Relaxed structures from a DFT study of SiFI adsorbed on Co/Si-terminated CoSi(100)

They can include metastable forms and reference structures, such as a clean host or a free molecule. Learned potentials proposed many of the starting structures, and made any amorphous part.

A slab (Co48FISi49), relaxed in rev-vdW-DF2 with the first 48 atoms held:
99
Lattice="12.4992 0 0 -3.1248 9.3744 0 0 0 25" pbc="T T F"
Co 0 2.219 6
Co 6.25 2.219 6
Co 3.125 5.344 6
Co 9.374 5.344 6
Co 0 8.469 6
Co 6.25 8.469 6
Si 0.983 0 6.055
Si 7.232 0 6.055
Si 4.107 3.125 6.055
Si 10.357 3.125 6.055
Si 0.983 6.25 6.055
Si 7.232 6.25 6.055
Si 4.687 0.58 6.874
Si 10.937 0.58 6.874
Co 2.468 1.562 6.929
Co 8.718 1.562 6.929
Si 1.562 3.704 6.874
Si 7.812 3.704 6.874
Co -0.657 4.687 6.929
Co 5.593 4.687 6.929
Si -1.562 6.829 6.874
Si 4.687 6.829 6.874
Co 2.468 7.812 6.929
Co 8.718 7.812 6.929
Co 4.687 2.468 8.21
Co 10.937 2.468 8.21
Co 1.562 5.593 8.21
Co 7.812 5.593 8.21
Co -1.562 8.718 8.21
Co 4.687 8.718 8.21
Si 0.58 1.562 8.264
Si 6.829 1.562 8.264
Si 3.704 4.687 8.264
Si 9.954 4.687 8.264
Si 0.58 7.812 8.264
Si 6.829 7.812 8.264
Co 5.344 0 9.139
Co 11.594 0 9.139
Si 3.125 0.983 9.084
Si 9.374 0.983 9.084
Co 2.219 3.125 9.139
Co 8.469 3.125 9.139
Si 0 4.107 9.084
Si 6.25 4.107 9.084
Co -0.906 6.25 9.139
Co 5.344 6.25 9.139
Si 3.125 7.232 9.084
Si 9.374 7.232 9.084
Co 0.015 2.219 10.428
Co 6.263 2.216 10.421
Co 3.128 5.337 10.431
Co 9.38 5.339 10.42
Co 0.011 8.479 10.43
Co 6.261 8.459 10.426
Si 0.985 0.005 10.494
Si 4.11 3.127 10.491
Si 10.354 3.119 10.485
Si 7.235 6.245 10.498
Si 0.982 6.252 10.494
Si 4.107 9.371 10.492
Si 10.945 0.548 11.303
Si 4.699 0.585 11.297
Co 8.732 1.53 11.309
Co 2.476 1.568 11.347
Si 1.58 3.708 11.313
Si 7.819 3.693 11.302
Co -0.649 4.679 11.301
Co 5.616 4.659 11.306
Si -1.553 6.818 11.305
Si 4.692 6.814 11.302
Co 2.477 7.782 11.316
Co 8.744 7.773 11.325
Co 4.737 2.493 12.611
Co 10.96 2.453 12.597
Co 7.871 5.609 12.624
Co -1.536 8.726 12.612
Co 4.734 8.734 12.606
Co 1.627 5.62 12.681
Si 0.608 1.504 12.834
Si 3.745 4.645 12.838
Si 6.856 7.783 12.844
Si 0.579 7.857 12.785
Si 6.861 1.545 12.851
Si 9.982 4.672 12.855
Co 8.466 3.067 13.397
Si -0.001 3.971 13.372
Co 5.335 6.189 13.406
Co 2.203 9.334 13.396
Co 8.463 9.296 13.422
Si 9.46 0.925 13.473
Si 3.218 0.963 13.496
Co 2.162 3.074 13.515
Si 6.348 4.068 13.474
Co -0.834 6.144 13.47
Si 3.234 7.193 13.47
Si 9.5 7.174 13.507
Si 0.855 5.926 14.883
I 2.007 3.778 16.019
F 1.312 6.98 16.034

A slab (Co48FISi49), relaxed in rev-vdW-DF2 with the first 48 atoms held:
99
Lattice="12.4992 0 0 -3.1248 9.3744 0 0 0 25" pbc="T T F"
Co 0 2.219 6
Co 6.25 2.219 6
Co 3.125 5.344 6
Co 9.374 5.344 6
Co 0 8.469 6
Co 6.25 8.469 6
Si 0.983 0 6.055
Si 7.232 0 6.055
Si 4.107 3.125 6.055
Si 10.357 3.125 6.055
Si 0.983 6.25 6.055
Si 7.232 6.25 6.055
Si 4.687 0.58 6.874
Si 10.937 0.58 6.874
Co 2.468 1.562 6.929
Co 8.718 1.562 6.929
Si 1.562 3.704 6.874
Si 7.812 3.704 6.874
Co -0.657 4.687 6.929
Co 5.593 4.687 6.929
Si -1.562 6.829 6.874
Si 4.687 6.829 6.874
Co 2.468 7.812 6.929
Co 8.718 7.812 6.929
Co 4.687 2.468 8.21
Co 10.937 2.468 8.21
Co 1.562 5.593 8.21
Co 7.812 5.593 8.21
Co -1.562 8.718 8.21
Co 4.687 8.718 8.21
Si 0.58 1.562 8.264
Si 6.829 1.562 8.264
Si 3.704 4.687 8.264
Si 9.954 4.687 8.264
Si 0.58 7.812 8.264
Si 6.829 7.812 8.264
Co 5.344 0 9.139
Co 11.594 0 9.139
Si 3.125 0.983 9.084
Si 9.374 0.983 9.084
Co 2.219 3.125 9.139
Co 8.469 3.125 9.139
Si 0 4.107 9.084
Si 6.25 4.107 9.084
Co -0.906 6.25 9.139
Co 5.344 6.25 9.139
Si 3.125 7.232 9.084
Si 9.374 7.232 9.084
Co 0.015 2.211 10.424
Co 6.256 2.214 10.413
Co 9.386 5.339 10.425
Co 3.138 5.356 10.432
Co 0.008 8.462 10.421
Co 6.253 8.464 10.438
Si 4.104 3.132 10.479
Si 10.358 3.124 10.488
Si 7.234 6.247 10.493
Si 0.98 6.254 10.496
Si -2.137 9.367 10.5
Si 4.111 9.363 10.505
Si 4.686 0.569 11.297
Si 10.959 0.561 11.292
Co 2.492 1.528 11.322
Co 8.733 1.54 11.329
Si 1.567 3.681 11.304
Si 7.833 3.704 11.311
Co -0.65 4.654 11.313
Co 5.601 4.675 11.29
Si -1.553 6.812 11.304
Si 4.697 6.837 11.319
Co 2.489 7.806 11.342
Co 8.743 7.775 11.31
Co 4.71 2.498 12.593
Co 10.989 2.478 12.598
Co 1.585 5.587 12.599
Co 7.849 5.609 12.618
Co -1.496 8.73 12.623
Si 6.806 1.611 12.697
Co 4.764 8.762 12.733
Si 3.731 4.661 12.839
Si 0.617 1.54 12.851
Si 9.965 4.635 12.887
Si 0.622 7.797 12.885
Si 6.884 7.769 12.855
Co 2.215 3.058 13.419
Si 6.305 4.096 13.439
Co -0.913 6.185 13.396
Co 5.304 6.216 13.431
Co 8.485 9.309 13.394
Si 3.248 0.945 13.505
Si 9.518 0.915 13.457
Co 8.426 3.02 13.473
Si 0.084 4.053 13.472
Si 3.151 7.118 13.468
Si 9.482 7.178 13.468
Co 2.272 9.325 13.47
Si 3.963 9.209 14.885
I 8.119 2.185 15.929
F 4.429 8.325 16.165

A slab (Co48FISi49), relaxed in rev-vdW-DF2 with the first 48 atoms held:
99
Lattice="12.4992 0 0 -3.1248 9.3744 0 0 0 25" pbc="T T F"
Co 0 2.219 6
Co 6.25 2.219 6
Co 3.125 5.344 6
Co 9.374 5.344 6
Co 0 8.469 6
Co 6.25 8.469 6
Si 0.983 0 6.055
Si 7.232 0 6.055
Si 4.107 3.125 6.055
Si 10.357 3.125 6.055
Si 0.983 6.25 6.055
Si 7.232 6.25 6.055
Si 4.687 0.58 6.874
Si 10.937 0.58 6.874
Co 2.468 1.562 6.929
Co 8.718 1.562 6.929
Si 1.562 3.704 6.874
Si 7.812 3.704 6.874
Co -0.657 4.687 6.929
Co 5.593 4.687 6.929
Si -1.562 6.829 6.874
Si 4.687 6.829 6.874
Co 2.468 7.812 6.929
Co 8.718 7.812 6.929
Co 4.687 2.468 8.21
Co 10.937 2.468 8.21
Co 1.562 5.593 8.21
Co 7.812 5.593 8.21
Co -1.562 8.718 8.21
Co 4.687 8.718 8.21
Si 0.58 1.562 8.264
Si 6.829 1.562 8.264
Si 3.704 4.687 8.264
Si 9.954 4.687 8.264
Si 0.58 7.812 8.264
Si 6.829 7.812 8.264
Co 5.344 0 9.139
Co 11.594 0 9.139
Si 3.125 0.983 9.084
Si 9.374 0.983 9.084
Co 2.219 3.125 9.139
Co 8.469 3.125 9.139
Si 0 4.107 9.084
Si 6.25 4.107 9.084
Co -0.906 6.25 9.139
Co 5.344 6.25 9.139
Si 3.125 7.232 9.084
Si 9.374 7.232 9.084
Co 0.014 2.221 10.419
Co 6.265 2.218 10.42
Co 3.123 5.334 10.433
Co 9.394 5.34 10.433
Co 0.005 8.473 10.435
Co 6.26 8.461 10.421
Si 0.98 0.006 10.504
Si 4.114 3.112 10.478
Si 10.362 3.123 10.494
Si 0.981 6.252 10.499
Si 7.24 6.255 10.484
Si 4.108 9.372 10.485
Si 4.678 0.569 11.313
Si 10.942 0.554 11.302
Co 8.736 1.525 11.309
Co 2.465 1.566 11.34
Si 1.567 3.715 11.307
Si 7.835 3.685 11.297
Co -0.618 4.67 11.316
Co 5.636 4.67 11.301
Si -1.557 6.821 11.313
Si 4.704 6.819 11.314
Co 2.467 7.792 11.302
Co 8.73 7.779 11.314
Co 4.732 2.474 12.599
Co 10.977 2.465 12.602
Co 7.855 5.607 12.602
Co -1.521 8.736 12.625
Co 4.727 8.729 12.598
Si 3.779 4.627 12.688
Co 1.633 5.631 12.739
Si 6.866 1.534 12.841
Si 9.973 4.673 12.846
Si 0.628 1.537 12.892
Si 0.595 7.826 12.866
Si 6.838 7.76 12.889
Co 8.475 3.056 13.396
Si 0.011 4.009 13.444
Co -0.913 6.185 13.426
Si 3.194 7.243 13.441
Co 2.2 9.341 13.424
Co 8.459 9.31 13.399
Si 9.469 0.918 13.472
Si 3.204 0.985 13.532
Co 2.23 3.128 13.483
Si 6.371 4.027 13.457
Co 5.329 6.107 13.475
Si 9.462 7.189 13.472
Si 2.105 4.831 14.878
I 4.469 5.827 15.908
F 1.225 5.201 16.188

A slab (Co48FISi49), relaxed in rev-vdW-DF2 with the first 48 atoms held:
99
Lattice="12.4992 0 0 -3.1248 9.3744 0 0 0 25" pbc="T T F"
Co 0 2.219 6
Co 6.25 2.219 6
Co 3.125 5.344 6
Co 9.374 5.344 6
Co 0 8.469 6
Co 6.25 8.469 6
Si 0.983 0 6.055
Si 7.232 0 6.055
Si 4.107 3.125 6.055
Si 10.357 3.125 6.055
Si 0.983 6.25 6.055
Si 7.232 6.25 6.055
Si 4.687 0.58 6.874
Si 10.937 0.58 6.874
Co 2.468 1.562 6.929
Co 8.718 1.562 6.929
Si 1.562 3.704 6.874
Si 7.812 3.704 6.874
Co -0.657 4.687 6.929
Co 5.593 4.687 6.929
Si -1.562 6.829 6.874
Si 4.687 6.829 6.874
Co 2.468 7.812 6.929
Co 8.718 7.812 6.929
Co 4.687 2.468 8.21
Co 10.937 2.468 8.21
Co 1.562 5.593 8.21
Co 7.812 5.593 8.21
Co -1.562 8.718 8.21
Co 4.687 8.718 8.21
Si 0.58 1.562 8.264
Si 6.829 1.562 8.264
Si 3.704 4.687 8.264
Si 9.954 4.687 8.264
Si 0.58 7.812 8.264
Si 6.829 7.812 8.264
Co 5.344 0 9.139
Co 11.594 0 9.139
Si 3.125 0.983 9.084
Si 9.374 0.983 9.084
Co 2.219 3.125 9.139
Co 8.469 3.125 9.139
Si 0 4.107 9.084
Si 6.25 4.107 9.084
Co -0.906 6.25 9.139
Co 5.344 6.25 9.139
Si 3.125 7.232 9.084
Si 9.374 7.232 9.084
Co 0.017 2.226 10.411
Co 6.264 2.217 10.425
Co 3.136 5.34 10.424
Co 9.384 5.359 10.428
Co 0.023 8.458 10.415
Co 6.264 8.467 10.425
Si 4.105 3.127 10.496
Si 10.357 3.136 10.479
Si 0.987 6.229 10.502
Si 7.23 6.261 10.506
Si -2.134 9.369 10.47
Si 4.111 9.366 10.496
Si 4.704 0.555 11.303
Si 10.943 0.573 11.317
Co 2.503 1.525 11.289
Co 8.728 1.54 11.301
Si 1.566 3.671 11.347
Si 7.814 3.701 11.302
Co -0.652 4.672 11.326
Co 5.6 4.659 11.317
Si -1.554 6.826 11.302
Si 4.694 6.814 11.308
Co 2.491 7.772 11.313
Co 8.721 7.824 11.348
Co 4.742 2.472 12.602
Co 10.978 2.494 12.565
Co 1.577 5.557 12.619
Co 7.852 5.619 12.618
Co -1.493 8.749 12.571
Co 4.75 8.733 12.62
Si 0.603 1.544 12.722
Si 6.865 1.542 12.841
Si 9.972 4.687 12.842
Si 0.623 7.779 12.846
Si 3.718 4.631 12.899
Si 6.878 7.806 12.903
Si 9.469 0.969 13.45
Co 8.464 3.075 13.408
Co 5.333 6.194 13.405
Co -0.943 6.255 13.413
Co 2.234 9.302 13.405
Si 3.251 0.894 13.486
Co 2.277 2.929 13.478
Si 6.344 4.068 13.469
Si 3.217 7.163 13.468
Si 9.471 7.226 13.485
Co 8.507 9.342 13.521
Si -0.05 4.138 13.618
Si 1.103 2.869 15.3
I 12.169 0.744 15.96
F 1.359 3.474 16.777

A slab (Co48FISi49), relaxed in rev-vdW-DF2 with the first 48 atoms held:
99
Lattice="12.4992 0 0 -3.1248 9.3744 0 0 0 25" pbc="T T F"
Co 0 2.219 6
Co 6.25 2.219 6
Co 3.125 5.344 6
Co 9.374 5.344 6
Co 0 8.469 6
Co 6.25 8.469 6
Si 0.983 0 6.055
Si 7.232 0 6.055
Si 4.107 3.125 6.055
Si 10.357 3.125 6.055
Si 0.983 6.25 6.055
Si 7.232 6.25 6.055
Si 4.687 0.58 6.874
Si 10.937 0.58 6.874
Co 2.468 1.562 6.929
Co 8.718 1.562 6.929
Si 1.562 3.704 6.874
Si 7.812 3.704 6.874
Co -0.657 4.687 6.929
Co 5.593 4.687 6.929
Si -1.562 6.829 6.874
Si 4.687 6.829 6.874
Co 2.468 7.812 6.929
Co 8.718 7.812 6.929
Co 4.687 2.468 8.21
Co 10.937 2.468 8.21
Co 1.562 5.593 8.21
Co 7.812 5.593 8.21
Co -1.562 8.718 8.21
Co 4.687 8.718 8.21
Si 0.58 1.562 8.264
Si 6.829 1.562 8.264
Si 3.704 4.687 8.264
Si 9.954 4.687 8.264
Si 0.58 7.812 8.264
Si 6.829 7.812 8.264
Co 5.344 0 9.139
Co 11.594 0 9.139
Si 3.125 0.983 9.084
Si 9.374 0.983 9.084
Co 2.219 3.125 9.139
Co 8.469 3.125 9.139
Si 0 4.107 9.084
Si 6.25 4.107 9.084
Co -0.906 6.25 9.139
Co 5.344 6.25 9.139
Si 3.125 7.232 9.084
Si 9.374 7.232 9.084
Co 0.011 2.212 10.425
Co 6.255 2.209 10.411
Co 9.391 5.338 10.426
Co 3.133 5.354 10.429
Co 0.015 8.468 10.427
Co 6.276 8.474 10.421
Si 4.102 3.128 10.478
Si 10.357 3.126 10.502
Si 7.241 6.247 10.488
Si 0.981 6.257 10.506
Si -2.137 9.369 10.497
Si 4.118 9.37 10.476
Si 4.69 0.569 11.323
Si 10.961 0.563 11.305
Co 2.481 1.538 11.313
Co 8.739 1.546 11.344
Si 1.56 3.695 11.308
Si 7.818 3.701 11.286
Co -0.646 4.658 11.32
Co 5.603 4.667 11.29
Si -1.549 6.814 11.309
Si 4.7 6.814 11.301
Co 8.747 7.776 11.314
Co 2.474 7.815 11.352
Co 4.72 2.507 12.587
Co 10.96 2.469 12.617
Co 1.601 5.611 12.62
Co 7.847 5.583 12.606
Co -1.496 8.737 12.62
Co 4.751 8.717 12.572
Si 6.821 1.527 12.705
Si 3.723 4.674 12.838
Si 6.873 7.765 12.838
Si 0.601 1.545 12.851
Si 9.971 4.642 12.909
Si 0.629 7.803 12.898
Co 2.208 3.071 13.418
Si 6.303 4.062 13.443
Co -0.912 6.196 13.409
Co 5.342 6.187 13.417
Co 8.486 9.295 13.407
Si 9.501 0.86 13.508
Si 3.225 0.961 13.467
Co 8.411 2.995 13.484
Si 0.083 4.061 13.479
Si 3.234 7.185 13.48
Si 9.483 7.175 13.471
Co 2.268 9.323 13.527
Si 8.13 2.098 15.384
I 6.12 0.517 15.979
F 8.786 2.227 16.851
